Relaxed structures from a DFT study of the aqueous cleavage of the In-O bond of In(OH)2(H2O)-OGa(OH)2(H2O) (a cluster model of an oxide of In, Ga, Zn or Sn, such as IGZO or ITO) by H3PO4; 3 further explicit waters

They can include metastable forms and fragments. Learned potentials proposed many of the starting structures.

The reactants' complex (1 Ga, 17 H, 1 In, 14 O and 1 P atoms, singlet), relaxed in B3LYP-D4 in a continuum of water:
34
pbc="F F F"
O 2.143 0.925 -2.398
Ga 1.139 1.567 -0.989
O 1.668 2.958 0.105
O -0.605 1.82 -1.637
O 0.799 0.145 0.216
In -0.606 0.278 1.838
O 0.724 2.021 2.416
O -1.739 0.345 3.555
O -1.899 1.721 0.65
O -1.399 -0.462 -2.806
P -0.408 -1.71 -2.664
O -0.148 -1.943 -1.178
O 0.96 -1.26 -3.355
O -0.976 -2.848 -3.439
O 1.072 -3.223 0.899
O 0.667 -1.343 2.727
O -1.787 -1.387 0.82
H 3.07 0.766 -2.163
H 2.624 3.116 0.088
H 0.257 2.709 2.917
H -0.715 2.586 -2.22
H 1.128 2.472 1.612
H -2.345 1.1 3.516
H -1.531 1.819 -0.282
H -2.812 1.403 0.554
H -1.11 0.393 -2.366
H -1.304 -1.666 -0.012
H 2.012 -3.379 0.721
H 0.57 -0.664 -0.311
H 0.703 -2.861 0.057
H 0.844 -2.077 2.061
H 1.423 -0.454 -2.967
H 0.255 -1.768 3.497
H -2.671 -1.1 0.539

The products' complex (1 Ga, 17 H, 1 In, 14 O and 1 P atoms, singlet), relaxed in B3LYP-D4 in a continuum of water:
34
pbc="F F F"
O 3.115 2.076 2.61
Ga 2.035 1.452 1.249
O 2.605 1.962 -0.47
O 0.317 2.141 1.619
O 1.987 -0.403 1.178
In -1.608 -0.474 0.182
O -1.282 -2.531 0.988
O -1.577 1.727 -0.222
O -1.269 0.171 2.233
O 2.01 0.372 -2.341
P 0.472 0.077 -2.298
O -0.368 1.308 -2.498
O 0.157 -0.649 -0.968
O 0.295 -0.963 -3.473
O 0.484 -1.783 2.818
O -3.224 -1.027 -0.943
O -2.135 -1.934 -3.275
H 4.052 1.904 2.433
H 2.385 2.879 -0.693
H 0.342 2.948 2.155
H -0.879 2.091 0.393
H -0.985 -3.16 0.31
H -1.162 1.755 -1.136
H -0.726 -0.506 2.713
H -0.666 0.983 2.165
H 2.292 1.047 -1.593
H -0.566 -2.493 1.683
H 1.489 -0.653 0.373
H 1.17 -1.276 2.277
H 0.934 -2.192 3.571
H -2.562 -1.583 -2.445
H -3.776 -0.252 -1.131
H -2.716 -1.656 -4
H -0.64 -1.36 -3.465

An intermediate (1 Ga, 17 H, 1 In, 14 O and 1 P atoms, singlet), relaxed in B3LYP-D4 in a continuum of water:
34
pbc="F F F"
O 0.933 3.211 1.148
Ga 1.782 2.196 -0.166
O 0.821 2.118 -1.78
O 3.564 2.598 -0.308
O 1.353 0.486 0.521
In -0.748 -0.038 0.687
O -0.916 1.656 2.12
O -2.881 -0.521 1.054
O -1.52 1.464 -0.796
O 0.616 -0.344 -2.9
P 0.588 -1.613 -1.905
O 0.383 -2.823 -2.765
O -0.635 -1.389 -0.947
O 1.873 -1.582 -1.073
O -3.117 -2.402 -0.779
O 1.706 -2.921 1.242
O -0.207 -1.486 2.266
H 0.694 4.107 0.867
H 0.99 2.84 -2.404
H -0.23 2.354 1.836
H 3.961 2.184 -1.089
H -0.699 1.409 3.034
H -3.066 -0.843 1.951
H -1.958 2.223 -0.377
H -0.729 1.836 -1.294
H 0.736 0.547 -2.468
H 0.543 -2.087 1.933
H -3.674 -2.174 -1.539
H 1.738 -0.249 -0.033
H -3.146 -1.256 0.42
H 1.826 -2.462 0.362
H -2.195 -2.145 -1.038
H 2.551 -2.824 1.705
H -0.941 -2.071 2.517

An intermediate (1 Ga, 17 H, 1 In, 14 O and 1 P atoms, singlet), relaxed in B3LYP-D4 in a continuum of water:
34
pbc="F F F"
O 3.5 2.426 -0.438
Ga 1.704 2.217 -0.154
O 0.867 3.374 1.042
O 0.799 2.027 -1.788
O 1.202 0.575 0.65
In -0.874 0.05 0.895
O -1.57 1.364 -0.826
O -2.849 -0.576 1.032
O -0.946 1.88 2.162
O 0.712 -0.424 -2.794
P 0.807 -1.654 -1.791
O 0.656 -2.909 -2.576
O -0.478 -1.48 -0.798
O 1.993 -1.489 -0.869
O -2.971 -1.85 -1.311
O 1.899 -2.682 1.557
O -0.147 -1.334 2.477
H 3.956 2.725 0.362
H 0.615 4.225 0.653
H -2.093 0.847 -1.461
H 0.959 2.725 -2.441
H -0.772 1.698 -1.331
H -2.964 -1.154 1.802
H -0.308 2.57 1.773
H -1.826 2.291 2.183
H 0.796 0.499 -2.396
H 0.628 -1.902 2.155
H -1.394 -1.736 -1.163
H 1.642 -0.177 0.175
H -3.115 -1.446 -0.406
H 1.969 -2.337 0.628
H -3.296 -2.761 -1.252
H 1.732 -3.632 1.467
H -0.833 -1.951 2.782
